Relaxed point defects in SnZr7O16 (P1)

Each is one defect in a periodic cell, named by the atoms that it adds and removes. Nearby atoms may have rearranged, and its site needn't be the most stable one. Unless it was free, the lattice is the bulk crystal's, which may come from another functional.

One O vacancy (O63Sn4Zr28, charge +2), loosely relaxed in r2SCAN:
95
Lattice="-7.394 -7.2728 -0.0292 1.1355 -1.1719 -10.6149 3.0458 -10.3245 5.3012" pbc="T T T"
Sn -5.271 -9.385 -9.643
Zr -1.549 -5.531 -9.505
O -1.345 -3.667 -8.747
O 1.633 -3.475 -8.151
O -2.124 -7.027 -8.084
O -3.929 -8.966 -7.963
O 0.06 -5.624 -7.826
O -4.408 -12.652 -7.259
O -0.743 -8.987 -7.225
Zr -4.001 -14.653 -6.887
Zr -0.294 -10.967 -6.859
Zr -0.283 -3.73 -6.854
Zr -3.872 -7.283 -6.721
Zr -4.266 -10.739 -6.516
Zr -0.467 -7.138 -6.43
O -2.238 -11.087 -6.168
O -5.826 -7.495 -6.145
O 1.505 -7.545 -6.086
O -2.18 -3.96 -6.114
O -2.468 -14.001 -5.49
O 1.295 -10.487 -5.454
O 1.274 -3.186 -5.492
O -2.378 -6.819 -5.401
O -3.914 -16.13 -5.165
O -3.879 -8.906 -5.198
O -0.308 -12.504 -5.145
O -0.244 -5.277 -5.134
O -0.571 -15.564 -4.616
O -4.194 -11.783 -4.63
O -0.433 -8.229 -4.56
Sn -2.223 -12.159 -4.356
O 3.278 -11.723 -4.427
Zr -5.789 -8.593 -4.22
Zr 1.559 -8.582 -4.183
Sn -2.159 -4.968 -4.247
Zr -2.446 -15.399 -3.854
Zr 1.293 -11.986 -3.75
Zr -2.31 -8.404 -3.764
Zr 1.328 -4.726 -3.78
O -1.914 -10.409 -3.424
O -5.668 -6.753 -3.372
O 1.785 -6.724 -3.428
O -1.921 -3.126 -3.414
O -2.629 -13.6 -2.875
O 1.045 -10.078 -2.77
O -2.604 -6.429 -2.82
O 1.069 -2.825 -2.807
O -4.163 -15.911 -2.536
O -4.173 -8.642 -2.529
O -0.438 -5.025 -2.468
O -0.41 -12.298 -2.43
O -1.384 -15.751 -2.067
O -4.943 -12.067 -1.948
O 2.401 -12.067 -1.881
O -1.276 -8.435 -1.91
Zr -4.514 -6.755 -1.553
Zr -4.592 -14.035 -1.543
Zr -0.851 -10.448 -1.531
Zr -0.845 -3.171 -1.548
Zr -1.117 -13.807 -1.162
Zr -4.724 -10.215 -1.178
Zr -1.092 -6.537 -1.156
Zr 2.601 -10.19 -1.116
O -2.745 -10.608 -0.787
O 0.916 -6.957 -0.789
O -2.733 -3.268 -0.75
O -6.336 -6.791 -0.542
O -3.014 -13.549 -0.187
O -2.996 -6.25 -0.152
O 0.713 -2.63 -0.168
O 0.661 -9.881 -0.119
O -4.474 -8.401 0.13
O -0.802 -4.701 0.141
O -4.57 -15.614 0.163
O -0.807 -12.001 0.157
O -1.097 -14.991 0.659
O -4.723 -11.296 0.706
O 2.647 -11.27 0.741
O -1.067 -7.604 0.745
Sn 0.902 -8.057 1.024
Zr -2.706 -11.627 1.102
Zr -2.978 -15.061 1.513
Zr 0.767 -11.428 1.536
Zr -2.937 -7.755 1.507
Zr 0.796 -4.247 1.512
O -2.567 -9.755 1.884
O 1.198 -6.237 1.89
O -3.235 -13.154 2.491
O 0.485 -9.462 2.498
O -1.095 -11.668 2.799
O -4.688 -15.364 2.878
O -1.791 -15.091 3.332
O 1.871 -11.451 3.423
Zr -1.67 -13.236 4.144
Zr 2.055 -9.569 4.209

One O vacancy (O63Sn4Zr28), loosely relaxed in r2SCAN:
95
Lattice="-7.394 -7.2728 -0.0292 1.1355 -1.1719 -10.6149 3.0458 -10.3245 5.3012" pbc="T T T"
Zr -1.54 -5.532 -9.505
Sn -5.338 -8.866 -9.403
O -1.385 -3.684 -8.716
O -2.103 -7.03 -8.104
O 1.659 -3.383 -8.082
O 0.075 -5.593 -7.806
O -3.433 -9.227 -7.641
O -4.377 -12.643 -7.263
O -0.639 -8.982 -7.235
Zr -4.009 -14.643 -6.912
Zr -0.31 -10.973 -6.871
Zr -0.25 -3.711 -6.851
Zr -3.884 -7.399 -6.779
Zr -4.229 -10.757 -6.472
Zr -0.472 -7.136 -6.44
O -5.825 -7.553 -6.16
O -2.197 -11.171 -6.118
O 1.516 -7.509 -6.068
O -2.167 -3.932 -6.118
O -2.471 -14.064 -5.474
O 1.211 -10.433 -5.483
O -2.409 -6.825 -5.441
O 1.272 -3.193 -5.43
O -3.927 -16.2 -5.184
O -0.292 -12.566 -5.142
O -3.905 -8.907 -5.119
O -0.247 -5.278 -5.115
O -0.558 -15.6 -4.629
O 3.099 -11.878 -4.643
O -4.177 -11.817 -4.58
O -0.444 -8.198 -4.558
Sn -2.204 -12.213 -4.307
Sn -2.162 -4.966 -4.27
Zr -5.796 -8.583 -4.202
Zr 1.558 -8.586 -4.197
Zr -2.422 -15.532 -3.851
Zr 1.27 -11.999 -3.789
Zr -2.32 -8.391 -3.761
Zr 1.329 -4.706 -3.743
O -5.604 -6.72 -3.461
O -1.916 -10.403 -3.435
O 1.768 -6.718 -3.421
O -1.899 -3.144 -3.423
O -2.639 -13.684 -2.876
O 1.029 -10.091 -2.795
O -2.585 -6.413 -2.837
O 1.061 -2.796 -2.766
O -4.193 -15.922 -2.547
O -0.482 -12.304 -2.454
O -4.185 -8.625 -2.497
O -0.407 -5.004 -2.42
O -1.355 -15.773 -2.044
O 2.417 -12.053 -1.931
O -4.938 -12.035 -1.914
O -1.282 -8.425 -1.912
Zr -4.596 -14.017 -1.561
Zr -0.878 -10.442 -1.532
Zr -4.545 -6.758 -1.542
Zr -0.817 -3.142 -1.502
Zr -1.119 -13.844 -1.185
Zr 2.595 -10.19 -1.137
Zr -4.794 -10.14 -1.094
Zr -1.094 -6.523 -1.143
O -2.762 -10.571 -0.777
O 0.92 -6.958 -0.795
O -6.436 -6.879 -0.839
O -2.734 -3.27 -0.751
O -3.015 -13.544 -0.201
O -2.989 -6.23 -0.169
O 0.663 -9.876 -0.146
O 0.703 -2.607 -0.117
O -4.56 -15.61 0.132
O -0.814 -11.999 0.132
O -4.497 -8.315 0.163
O -0.8 -4.689 0.169
O -1.092 -14.937 0.668
O -4.708 -11.272 0.733
O 2.641 -11.266 0.717
O -1.054 -7.601 0.738
Sn 0.916 -8.02 1.035
Zr -2.7 -11.626 1.089
Zr -2.98 -15.049 1.497
Zr 0.76 -11.454 1.502
Zr -2.95 -7.773 1.512
Zr 0.794 -4.108 1.52
O -2.512 -9.768 1.868
O 1.182 -6.17 1.872
O -3.24 -13.145 2.483
O 0.482 -9.483 2.459
O -4.749 -15.339 2.8
O -1.091 -11.693 2.787
O -1.815 -15.086 3.325
O 1.823 -11.475 3.345
Zr -1.676 -13.245 4.143
Zr 1.99 -9.602 4.13

One O vacancy (O63Sn4Zr28, charge -2), loosely relaxed in r2SCAN:
95
Lattice="-7.394 -7.2728 -0.0292 1.1355 -1.1719 -10.6149 3.0458 -10.3245 5.3012" pbc="T T T"
Sn -5.309 -9.196 -9.62
Zr -1.513 -5.523 -9.501
O -4.967 -7.363 -8.77
O -1.285 -3.632 -8.79
O 1.67 -3.374 -8.146
O -2.081 -7.006 -8.031
O 0.063 -5.602 -7.913
O -3.547 -9.263 -7.761
O -4.435 -12.645 -7.243
O -0.648 -9.006 -7.243
Zr -4.011 -14.654 -6.863
Zr -0.305 -10.984 -6.87
Zr -0.239 -3.717 -6.876
Zr -3.916 -7.4 -6.833
Zr -4.227 -10.761 -6.474
Zr -0.521 -7.129 -6.444
O -2.144 -3.845 -6.205
O -2.205 -11.174 -6.121
O 1.52 -7.602 -6.096
O -5.848 -7.49 -6.082
O 1.222 -10.462 -5.464
O 1.309 -3.075 -5.47
O -2.476 -14.079 -5.449
O 0.038 -5.259 -5.365
O -3.92 -16.197 -5.159
O -0.284 -12.546 -5.156
O -3.882 -8.821 -5.165
O -4.177 -11.784 -4.58
O -0.488 -15.424 -4.531
O 3.173 -11.777 -4.537
O -0.44 -8.129 -4.544
Sn -2.225 -5.085 -4.368
Sn -2.212 -12.243 -4.289
Zr -5.778 -8.559 -4.2
Zr 1.566 -8.559 -4.193
Zr -2.362 -15.673 -3.779
Zr 1.283 -11.974 -3.772
Zr -2.312 -8.387 -3.791
Zr 1.291 -4.704 -3.807
O 1.796 -6.697 -3.454
O -1.935 -10.406 -3.449
O -5.561 -6.682 -3.437
O -1.864 -3.091 -3.447
O -2.635 -13.696 -2.842
O 1.031 -10.078 -2.8
O 1.016 -2.818 -2.798
O -2.697 -6.62 -2.587
O -4.216 -15.904 -2.518
O -0.474 -12.28 -2.485
O -4.24 -8.695 -2.523
O -0.387 -5.072 -2.458
O -1.316 -15.703 -1.889
O -4.939 -12.035 -1.939
O 2.423 -12.026 -1.904
O -1.151 -8.45 -1.933
Zr -4.586 -14.012 -1.567
Zr -0.851 -3.18 -1.594
Zr -0.864 -10.42 -1.549
Zr -4.515 -6.771 -1.531
Zr -1.128 -13.79 -1.16
Zr -4.786 -10.189 -1.153
Zr 2.606 -10.178 -1.116
Zr -1.128 -6.548 -1.146
O -2.767 -10.547 -0.787
O -6.458 -6.995 -0.831
O 0.927 -6.958 -0.799
O -2.738 -3.329 -0.795
O -3.091 -13.447 -0.193
O 0.677 -9.86 -0.143
O -3.027 -6.206 -0.052
O 0.689 -2.598 -0.14
O -0.82 -11.945 0.127
O -0.778 -4.7 0.114
O -4.549 -15.589 0.163
O -4.509 -8.331 0.165
O -1.18 -14.727 0.736
O -4.722 -11.244 0.739
O -1.067 -7.61 0.735
O 2.65 -11.207 0.78
Sn 0.908 -8.031 1.016
Zr -2.705 -11.627 1.085
Zr -2.999 -15.022 1.526
Zr 0.77 -11.462 1.526
Zr 0.779 -4.178 1.504
Zr -2.951 -7.752 1.556
O -2.521 -9.762 1.866
O 1.2 -6.192 1.866
O -3.26 -13.12 2.512
O 0.477 -9.463 2.477
O -1.107 -11.693 2.787
O -4.744 -15.342 2.85
O -1.897 -15.099 3.436
O 1.78 -11.469 3.424
Zr -1.683 -13.232 4.176
Zr 1.99 -9.575 4.165

One O vacancy (O63Sn4Zr28, charge -1, atomic moments summing to 0.7 μB), loosely relaxed in r2SCAN:
95
Lattice="-7.394 -7.2728 -0.0292 1.1355 -1.1719 -10.6149 3.0458 -10.3245 5.3012" pbc="T T T"
Sn -5.312 -9.208 -9.627
Zr -1.516 -5.518 -9.5
O -4.989 -7.372 -8.753
O -1.285 -3.636 -8.782
O 1.675 -3.373 -8.152
O -2.075 -6.998 -8.019
O 0.079 -5.597 -7.902
O -3.542 -9.253 -7.751
O -4.435 -12.647 -7.241
O -0.663 -9 -7.218
Zr -4.003 -14.659 -6.87
Zr -0.303 -10.983 -6.869
Zr -3.948 -7.383 -6.863
Zr -0.234 -3.704 -6.874
Zr -4.21 -10.767 -6.482
Zr -0.487 -7.108 -6.446
O -2.142 -3.858 -6.205
O -2.199 -11.177 -6.113
O 1.505 -7.597 -6.109
O -5.849 -7.492 -6.087
O -2.475 -14.081 -5.454
O 1.221 -10.462 -5.463
O 1.334 -3.077 -5.475
O 0.021 -5.248 -5.345
O -3.934 -16.192 -5.166
O -3.835 -8.764 -5.158
O -0.286 -12.55 -5.148
O -4.165 -11.775 -4.575
O 3.17 -11.791 -4.55
O -0.492 -15.443 -4.538
O -0.469 -8.109 -4.547
Sn -2.226 -5.109 -4.395
Sn -2.206 -12.244 -4.287
Zr -5.77 -8.557 -4.204
Zr 1.56 -8.563 -4.19
Zr -2.373 -15.66 -3.792
Zr 1.284 -11.977 -3.773
Zr 1.307 -4.702 -3.802
Zr -2.308 -8.396 -3.724
O 1.794 -6.703 -3.459
O -1.871 -3.158 -3.471
O -1.932 -10.406 -3.431
O -5.566 -6.692 -3.431
O -2.635 -13.693 -2.848
O 1.021 -10.073 -2.796
O 1.028 -2.816 -2.799
O -2.685 -6.585 -2.599
O -4.219 -15.906 -2.522
O -0.468 -12.286 -2.477
O -4.226 -8.689 -2.51
O -0.386 -5.08 -2.465
O -1.323 -15.7 -1.908
O -4.943 -12.042 -1.933
O 2.421 -12.024 -1.907
O -1.185 -8.461 -1.9
Zr -4.587 -14.018 -1.565
Zr -0.846 -3.198 -1.595
Zr -0.859 -10.441 -1.529
Zr -4.518 -6.768 -1.523
Zr -1.127 -13.795 -1.162
Zr -4.78 -10.197 -1.146
Zr 2.6 -10.176 -1.115
Zr -1.119 -6.54 -1.132
O -2.765 -10.561 -0.78
O -6.459 -6.993 -0.829
O 0.923 -6.975 -0.801
O -2.734 -3.332 -0.792
O -3.081 -13.467 -0.191
O 0.678 -9.878 -0.133
O -3.022 -6.219 -0.053
O 0.689 -2.607 -0.146
O -0.819 -11.963 0.134
O -0.778 -4.705 0.115
O -4.552 -15.598 0.163
O -4.514 -8.331 0.174
O -1.164 -14.757 0.735
O -4.718 -11.249 0.741
O 2.654 -11.231 0.774
O -1.059 -7.603 0.755
Sn 0.911 -8.039 1.026
Zr -2.705 -11.63 1.093
Zr -2.996 -15.031 1.523
Zr 0.775 -11.487 1.522
Zr 0.785 -4.181 1.504
Zr -2.948 -7.755 1.568
O -2.519 -9.763 1.871
O 1.206 -6.194 1.865
O -3.261 -13.128 2.511
O 0.479 -9.481 2.474
O -4.746 -15.349 2.847
O -1.101 -11.7 2.79
O -1.899 -15.103 3.434
O 1.776 -11.493 3.406
Zr -1.678 -13.236 4.174
Zr 1.985 -9.59 4.157

One O vacancy (O63Sn4Zr28, charge +1, atomic moments summing to 0.6 μB), loosely relaxed in r2SCAN:
95
Lattice="-7.394 -7.2728 -0.0292 1.1355 -1.1719 -10.6149 3.0458 -10.3245 5.3012" pbc="T T T"
Sn -5.315 -9.223 -9.636
Zr -1.523 -5.522 -9.497
O -5.049 -7.376 -8.762
O -1.315 -3.658 -8.745
O 1.665 -3.379 -8.153
O -2.085 -7.003 -7.981
O 0.103 -5.59 -7.862
O -3.56 -9.254 -7.781
O -4.417 -12.65 -7.246
O -0.67 -8.993 -7.216
Zr -4.036 -7.377 -6.95
Zr -3.965 -14.664 -6.889
Zr -0.301 -10.981 -6.86
Zr -0.244 -3.693 -6.87
Zr -4.195 -10.784 -6.506
Zr -0.397 -7.12 -6.472
O -2.195 -11.165 -6.107
O 1.513 -7.571 -6.113
O -5.879 -7.52 -6.109
O -2.145 -3.928 -6.138
O -2.461 -14.087 -5.466
O 1.214 -10.444 -5.453
O 1.341 -3.133 -5.479
O -3.962 -16.175 -5.171
O -3.773 -8.649 -5.191
O -0.154 -5.256 -5.225
O -0.286 -12.555 -5.138
O -0.495 -15.484 -4.558
O -4.156 -11.766 -4.574
O 3.162 -11.813 -4.56
O -0.552 -8.059 -4.591
Sn -2.203 -12.263 -4.296
Sn -2.14 -4.987 -4.27
Zr -5.774 -8.551 -4.223
Zr 1.55 -8.567 -4.181
Zr -2.389 -15.639 -3.819
Zr 1.279 -11.984 -3.773
Zr 1.338 -4.693 -3.783
Zr -2.319 -8.482 -3.666
O 1.764 -6.704 -3.458
O -1.915 -10.445 -3.409
O -5.592 -6.711 -3.431
O -1.89 -3.141 -3.445
O -2.646 -13.694 -2.853
O 0.995 -10.067 -2.791
O -2.637 -6.488 -2.793
O 1.049 -2.809 -2.8
O -4.239 -15.907 -2.534
O -4.195 -8.671 -2.513
O -0.458 -5.04 -2.506
O -0.451 -12.312 -2.448
O -1.34 -15.704 -1.944
O -4.962 -12.05 -1.931
O 2.388 -12.035 -1.895
O -1.256 -8.459 -1.859
Zr -4.577 -14.027 -1.562
Zr -0.828 -3.163 -1.556
Zr -0.851 -10.472 -1.501
Zr -4.533 -6.76 -1.543
Zr -1.115 -13.818 -1.156
Zr -4.764 -10.195 -1.139
Zr 2.574 -10.17 -1.117
Zr -1.099 -6.529 -1.139
O -2.761 -10.588 -0.781
O -6.443 -6.966 -0.822
O 0.916 -6.962 -0.812
O -2.718 -3.312 -0.768
O -3.029 -13.521 -0.178
O 0.664 -9.873 -0.117
O -3.003 -6.234 -0.115
O 0.703 -2.604 -0.146
O -0.771 -4.701 0.121
O -4.561 -15.596 0.156
O -0.807 -11.981 0.15
O -4.514 -8.328 0.161
O -1.088 -14.878 0.73
O -4.71 -11.261 0.732
O 2.652 -11.243 0.769
O -1.052 -7.57 0.766
Sn 0.911 -8.023 1.028
Zr -2.699 -11.63 1.103
Zr -2.978 -15.045 1.515
Zr 0.768 -11.441 1.531
Zr 0.797 -4.181 1.504
Zr -2.942 -7.766 1.553
O -2.513 -9.76 1.869
O 1.214 -6.192 1.873
O -3.245 -13.139 2.504
O 0.487 -9.463 2.484
O -4.715 -15.351 2.846
O -1.093 -11.69 2.796
O -1.861 -15.1 3.401
O 1.782 -11.482 3.402
Zr -1.658 -13.236 4.17
Zr 1.989 -9.581 4.163

One O vacancy (O63Sn4Zr28, charge +2), relaxed in HSE06:
95
Lattice="-7.394 -7.2728 -0.0292 1.1355 -1.1719 -10.6149 3.0458 -10.3245 5.3012" pbc="T T T"
Sn -5.271 -9.395 -9.642
Zr -1.554 -5.529 -9.508
O -1.353 -3.669 -8.738
O 1.642 -3.49 -8.153
O -2.125 -7.038 -8.091
O -3.952 -8.953 -7.973
O 0.05 -5.621 -7.821
O -4.404 -12.659 -7.265
O -0.739 -8.985 -7.237
Zr -4.002 -14.658 -6.887
Zr -0.299 -10.961 -6.863
Zr -0.289 -3.729 -6.857
Zr -3.876 -7.279 -6.72
Zr -4.272 -10.749 -6.509
Zr -0.466 -7.141 -6.427
O -2.241 -11.078 -6.169
O -5.822 -7.483 -6.127
O 1.505 -7.541 -6.078
O -2.18 -3.954 -6.11
O -2.464 -14.005 -5.494
O 1.305 -10.494 -5.457
O 1.276 -3.193 -5.495
O -2.377 -6.829 -5.411
O -3.918 -16.122 -5.156
O -3.887 -8.899 -5.201
O -0.319 -12.491 -5.14
O -0.252 -5.273 -5.128
O -0.572 -15.552 -4.621
O -4.199 -11.791 -4.637
O -0.433 -8.236 -4.569
Sn -2.229 -12.146 -4.364
O 3.278 -11.745 -4.441
Sn -2.162 -4.965 -4.252
Zr -5.793 -8.591 -4.222
Zr 1.56 -8.58 -4.185
Zr -2.445 -15.391 -3.854
Zr -2.307 -8.404 -3.763
Zr 1.325 -4.727 -3.772
Zr 1.298 -11.987 -3.742
O -1.92 -10.408 -3.419
O -5.671 -6.754 -3.365
O 1.778 -6.724 -3.42
O -1.925 -3.128 -3.406
O -2.616 -13.596 -2.886
O 1.056 -10.081 -2.773
O -2.593 -6.429 -2.828
O 1.077 -2.83 -2.811
O -4.166 -15.895 -2.527
O -4.175 -8.638 -2.53
O -0.437 -5.015 -2.455
O -0.401 -12.288 -2.414
O -1.383 -15.752 -2.073
O -4.935 -12.065 -1.956
O 2.412 -12.064 -1.888
O -1.272 -8.432 -1.921
Zr -4.52 -6.756 -1.555
Zr -4.6 -14.032 -1.54
Zr -0.851 -10.446 -1.533
Zr -0.845 -3.164 -1.546
Zr -1.112 -13.803 -1.155
Zr -4.721 -10.216 -1.174
Zr -1.091 -6.536 -1.154
Zr 2.606 -10.191 -1.114
O -2.743 -10.606 -0.781
O 0.914 -6.952 -0.784
O -2.732 -3.265 -0.742
O -6.332 -6.804 -0.541
O -3.009 -13.558 -0.193
O -2.994 -6.256 -0.158
O 0.719 -2.638 -0.171
O 0.666 -9.89 -0.125
O -4.476 -8.406 0.132
O -0.81 -4.696 0.148
O -4.58 -15.609 0.172
O -0.815 -11.996 0.165
O -1.097 -14.995 0.652
O -4.726 -11.306 0.698
O 2.646 -11.274 0.733
O -1.068 -7.609 0.732
Sn 0.896 -8.057 1.022
Zr -2.71 -11.626 1.1
Zr -2.977 -15.061 1.52
Zr 0.77 -11.428 1.538
Zr -2.929 -7.758 1.5
Zr 0.796 -4.253 1.518
O -2.569 -9.755 1.886
O 1.193 -6.244 1.898
O -3.226 -13.159 2.487
O 0.494 -9.465 2.49
O -1.099 -11.659 2.804
O -4.678 -15.361 2.897
O -1.785 -15.092 3.326
O 1.873 -11.449 3.414
Zr -1.667 -13.239 4.145
Zr 2.063 -9.574 4.218

One O vacancy (O63Sn4Zr28, charge +1, atomic moments summing to 0.7 μB), loosely relaxed in HSE06:
95
Lattice="-7.394 -7.2728 -0.0292 1.1355 -1.1719 -10.6149 3.0458 -10.3245 5.3012" pbc="T T T"
Sn -5.323 -9.233 -9.593
Zr -1.544 -5.532 -9.509
O -1.375 -3.682 -8.72
O -2.111 -7.031 -8.099
O 1.65 -3.444 -8.106
O 0.061 -5.607 -7.81
O -3.613 -9.148 -7.75
O -4.389 -12.654 -7.263
O -0.691 -8.983 -7.232
Zr -4.004 -14.654 -6.901
Zr -0.31 -10.967 -6.869
Zr -0.272 -3.721 -6.852
Zr -3.859 -7.362 -6.735
Zr -4.243 -10.754 -6.483
Zr -0.463 -7.14 -6.428
O -5.815 -7.543 -6.165
O -2.216 -11.13 -6.139
O 1.514 -7.527 -6.071
O -2.171 -3.944 -6.107
O -2.464 -14.041 -5.49
O 1.239 -10.456 -5.483
O 1.276 -3.2 -5.455
O -2.386 -6.835 -5.423
O -3.921 -16.164 -5.171
O -0.311 -12.536 -5.136
O -3.893 -8.909 -5.136
O -0.251 -5.278 -5.117
O -0.565 -15.583 -4.631
O -4.185 -11.807 -4.599
O 3.145 -11.822 -4.583
O -0.436 -8.213 -4.559
Sn -2.218 -12.185 -4.336
Sn -2.161 -4.967 -4.257
Zr -5.791 -8.591 -4.213
Zr 1.559 -8.587 -4.195
Zr -2.431 -15.454 -3.855
Zr 1.272 -11.998 -3.766
Zr -2.309 -8.403 -3.754
Zr 1.329 -4.72 -3.752
O -1.908 -10.414 -3.425
O -5.623 -6.736 -3.43
O 1.778 -6.724 -3.419
O -1.913 -3.138 -3.411
O -2.62 -13.643 -2.883
O 1.046 -10.092 -2.789
O -2.583 -6.427 -2.834
O 1.071 -2.817 -2.78
O -4.174 -15.912 -2.54
O -4.181 -8.633 -2.507
O -0.436 -12.301 -2.419
O -0.426 -5.008 -2.436
O -1.367 -15.777 -2.064
O -4.942 -12.053 -1.929
O 2.42 -12.063 -1.92
O -1.278 -8.432 -1.912
Zr -4.597 -14.029 -1.553
Zr -4.531 -6.755 -1.556
Zr -0.863 -10.449 -1.53
Zr -0.836 -3.152 -1.53
Zr -1.114 -13.837 -1.169
Zr -4.75 -10.182 -1.134
Zr 2.607 -10.2 -1.131
Zr -1.09 -6.532 -1.145
O -2.755 -10.592 -0.779
O 0.919 -6.959 -0.795
O -6.403 -6.859 -0.746
O -2.732 -3.265 -0.742
O -3.01 -13.556 -0.2
O -2.984 -6.243 -0.166
O 0.671 -9.889 -0.142
O 0.711 -2.59 -0.127
O -4.57 -15.611 0.148
O -4.483 -8.347 0.145
O -0.82 -11.993 0.153
O -0.795 -4.679 0.156
O -1.09 -14.964 0.66
O -4.72 -11.281 0.714
O 2.648 -11.275 0.716
O -1.058 -7.6 0.738
Sn 0.906 -8.039 1.02
Zr -2.704 -11.626 1.093
Zr -2.975 -15.057 1.506
Zr 0.766 -11.443 1.516
Zr -2.942 -7.765 1.519
Zr 0.799 -4.19 1.531
O -2.531 -9.762 1.873
O 1.19 -6.209 1.883
O -3.23 -13.153 2.481
O 0.494 -9.474 2.466
O -4.71 -15.344 2.844
O -1.095 -11.675 2.8
O -1.797 -15.088 3.32
O 1.842 -11.466 3.365
Zr -1.67 -13.245 4.142
Zr 2.009 -9.585 4.158

One O vacancy (O63Sn4Zr28), relaxed in HSE06:
95
Lattice="-7.394 -7.2728 -0.0292 1.1355 -1.1719 -10.6149 3.0458 -10.3245 5.3012" pbc="T T T"
Zr -1.547 -5.531 -9.507
Sn -5.346 -8.868 -9.402
O -1.39 -3.684 -8.71
O -2.099 -7.036 -8.11
O 1.665 -3.393 -8.089
O 0.068 -5.588 -7.799
O -3.446 -9.219 -7.637
O -4.376 -12.644 -7.272
O -0.638 -8.98 -7.242
Zr -4.014 -14.642 -6.916
Zr -0.312 -10.968 -6.873
Zr -0.254 -3.71 -6.854
Zr -3.881 -7.396 -6.772
Zr -4.228 -10.761 -6.472
Zr -0.47 -7.139 -6.436
O -5.821 -7.545 -6.151
O -2.196 -11.163 -6.118
O 1.516 -7.506 -6.061
O -2.167 -3.925 -6.114
O -2.468 -14.067 -5.48
O 1.219 -10.442 -5.489
O -2.402 -6.835 -5.448
O 1.277 -3.202 -5.438
O -3.931 -16.189 -5.175
O -0.303 -12.557 -5.134
O -3.909 -8.901 -5.115
O -0.255 -5.274 -5.109
O -0.562 -15.59 -4.632
O 3.099 -11.881 -4.646
O -4.178 -11.822 -4.591
O -0.444 -8.205 -4.566
Sn -2.208 -12.2 -4.313
Sn -2.166 -4.962 -4.274
Zr -5.797 -8.583 -4.207
Zr 1.557 -8.584 -4.201
Zr -2.425 -15.517 -3.85
Zr 1.272 -11.999 -3.783
Zr -2.318 -8.39 -3.757
Zr 1.332 -4.707 -3.739
O -5.612 -6.722 -3.452
O -1.921 -10.402 -3.427
O 1.765 -6.718 -3.413
O -1.907 -3.147 -3.42
O -2.628 -13.675 -2.887
O 1.039 -10.093 -2.799
O -2.573 -6.413 -2.846
O 1.07 -2.802 -2.776
O -4.195 -15.909 -2.541
O -4.187 -8.618 -2.494
O -0.475 -12.295 -2.439
O -0.402 -5.001 -2.41
O -1.355 -15.772 -2.051
O 2.428 -12.051 -1.941
O -4.931 -12.036 -1.924
O -1.278 -8.423 -1.92
Zr -4.602 -14.014 -1.56
Zr -0.879 -10.439 -1.533
Zr -4.552 -6.76 -1.541
Zr -0.821 -3.147 -1.508
Zr -1.116 -13.842 -1.18
Zr 2.599 -10.19 -1.136
Zr -4.791 -10.143 -1.092
Zr -1.093 -6.524 -1.14
O -2.758 -10.567 -0.766
O 0.919 -6.954 -0.792
O -6.435 -6.875 -0.827
O -2.735 -3.267 -0.743
O -3.01 -13.552 -0.205
O 0.67 -9.887 -0.154
O -2.986 -6.238 -0.174
O 0.709 -2.655 -0.141
O -4.569 -15.606 0.141
O -0.821 -11.993 0.14
O -4.503 -8.312 0.168
O -0.815 -4.689 0.176
O -1.093 -14.943 0.662
O -4.707 -11.281 0.725
O 2.641 -11.273 0.706
O -1.058 -7.61 0.728
Sn 0.91 -8.019 1.032
Zr -2.702 -11.624 1.087
Zr -2.979 -15.051 1.503
Zr 0.763 -11.455 1.505
Zr -2.952 -7.776 1.516
Zr 0.795 -4.111 1.52
O -2.516 -9.768 1.875
O 1.176 -6.178 1.879
O -3.232 -13.15 2.48
O 0.493 -9.485 2.452
O -4.744 -15.332 2.814
O -1.095 -11.684 2.794
O -1.812 -15.086 3.322
O 1.826 -11.476 3.339
Zr -1.673 -13.245 4.146
Zr 1.996 -9.603 4.137
